Relaxed structures from a DFT study of atomic O adsorbed on Si-terminated Mo3Si(110)

They can include metastable forms and reference structures, such as a clean host or a free molecule. Learned potentials proposed many of the starting structures, and made any amorphous part.

A slab (Mo48OSi24), relaxed in rev-vdW-DF2 with the first 32 atoms held:
73
Lattice="11.9807 0 0 -3.9936 11.2955 0 0 0 20" pbc="T T F"
Si 5.99 0 6
Si 9.984 1.412 6
Si 1.997 2.824 6
Si 5.99 4.236 6
Si -1.997 5.648 6
Si 1.997 7.06 6
Si 5.99 8.472 6
Si -1.997 9.884 6
Mo 0.499 0.706 6.865
Mo 3.494 0.706 6.865
Mo -0.499 3.53 6.865
Mo 8.486 3.53 6.865
Mo 4.493 6.354 6.865
Mo 7.488 6.354 6.865
Mo 0.499 9.178 6.865
Mo 3.494 9.178 6.865
Mo 7.987 0.706 7.729
Mo 5.99 2.118 7.729
Mo 3.994 3.53 7.729
Mo 1.997 4.942 7.729
Mo 0 6.354 7.729
Mo -1.997 7.766 7.729
Mo 7.987 9.178 7.729
Mo 5.99 10.589 7.729
Mo 1.498 2.118 8.594
Mo 10.483 2.118 8.594
Mo 6.489 4.942 8.594
Mo 9.485 4.942 8.594
Mo 2.496 7.766 8.594
Mo 5.491 7.766 8.594
Mo -1.498 10.589 8.594
Mo 1.498 10.589 8.594
Si 0 0.013 9.43
Si 3.988 1.399 9.435
Si 7.999 2.843 9.445
Si -0.002 4.224 9.443
Si 7.976 7.042 9.444
Si 0.009 8.486 9.439
Si 3.991 9.876 9.433
Si 3.997 5.651 9.45
Mo 9.421 0.63 10.323
Mo 6.55 0.796 10.319
Mo 5.431 3.452 10.31
Mo 2.56 3.6 10.321
Mo 1.444 6.271 10.334
Mo -1.431 6.419 10.315
Mo -2.563 9.09 10.311
Mo 6.544 9.263 10.315
Mo 1.98 0.686 11.135
Mo -0.007 2.129 11.152
Mo 9.986 3.549 11.18
Mo 7.981 4.949 11.171
Mo 5.971 6.35 11.173
Mo 3.978 7.775 11.161
Mo 2.006 9.225 11.154
Mo -0.005 10.601 11.161
Mo 4.432 2.07 12.102
Mo 7.529 2.204 12.108
Mo 3.486 5.035 12.138
Mo 8.438 7.709 12.105
Mo -0.476 7.853 12.085
Mo 4.441 10.539 12.108
Mo 7.523 10.66 12.101
Mo 0.524 4.873 12.161
Si 6.029 0.102 12.693
Si 9.934 1.361 12.691
Si 2.031 2.778 12.679
Si 5.904 4.188 12.699
Si -1.933 5.722 12.699
Si 1.903 7.158 12.713
Si 6.021 8.539 12.684
Si -2.06 9.833 12.686
O 2.077 5.718 13.597

A slab (Mo48OSi24), relaxed in rev-vdW-DF2 with the first 32 atoms held:
73
Lattice="11.9807 0 0 -3.9936 11.2955 0 0 0 20" pbc="T T F"
Si 5.99 0 6
Si 9.984 1.412 6
Si 1.997 2.824 6
Si 5.99 4.236 6
Si -1.997 5.648 6
Si 1.997 7.06 6
Si 5.99 8.472 6
Si -1.997 9.884 6
Mo 0.499 0.706 6.865
Mo 3.494 0.706 6.865
Mo -0.499 3.53 6.865
Mo 8.486 3.53 6.865
Mo 4.493 6.354 6.865
Mo 7.488 6.354 6.865
Mo 0.499 9.178 6.865
Mo 3.494 9.178 6.865
Mo 7.987 0.706 7.729
Mo 5.99 2.118 7.729
Mo 3.994 3.53 7.729
Mo 1.997 4.942 7.729
Mo 0 6.354 7.729
Mo -1.997 7.766 7.729
Mo 7.987 9.178 7.729
Mo 5.99 10.589 7.729
Mo 1.498 2.118 8.594
Mo 10.483 2.118 8.594
Mo 6.489 4.942 8.594
Mo 9.485 4.942 8.594
Mo 2.496 7.766 8.594
Mo 5.491 7.766 8.594
Mo -1.498 10.589 8.594
Mo 1.498 10.589 8.594
Si 3.963 1.399 9.45
Si 7.995 2.836 9.431
Si -0.001 4.227 9.428
Si 4 5.656 9.437
Si 7.981 7.045 9.434
Si 0.007 8.478 9.437
Si 3.984 9.873 9.435
Si 0.02 0.018 9.456
Mo 9.437 0.621 10.316
Mo 6.55 0.793 10.317
Mo 5.43 3.437 10.319
Mo 2.557 3.599 10.322
Mo 1.44 6.27 10.321
Mo -1.433 6.432 10.314
Mo -2.556 9.099 10.339
Mo 6.542 9.256 10.301
Mo -0.005 2.157 11.146
Mo 0.013 10.59 11.128
Mo 1.982 0.694 11.247
Mo 9.977 3.549 11.157
Mo 7.976 4.93 11.157
Mo 5.989 6.353 11.16
Mo 4.005 7.766 11.164
Mo 2.007 9.176 11.158
Mo 4.452 2.052 12.12
Mo 7.532 2.179 12.1
Mo 0.448 4.878 12.1
Mo 3.55 5.016 12.102
Mo 8.434 7.677 12.088
Mo -0.417 7.802 12.128
Mo 4.468 10.533 12.103
Mo 7.505 10.702 12.106
Si 6.024 0.052 12.685
Si 9.937 1.384 12.686
Si 2.059 2.925 12.703
Si 5.941 4.167 12.688
Si -1.952 5.711 12.682
Si 1.975 6.996 12.698
Si 6.051 8.549 12.691
Si -1.973 9.649 12.756
O -2.698 11.111 13.188
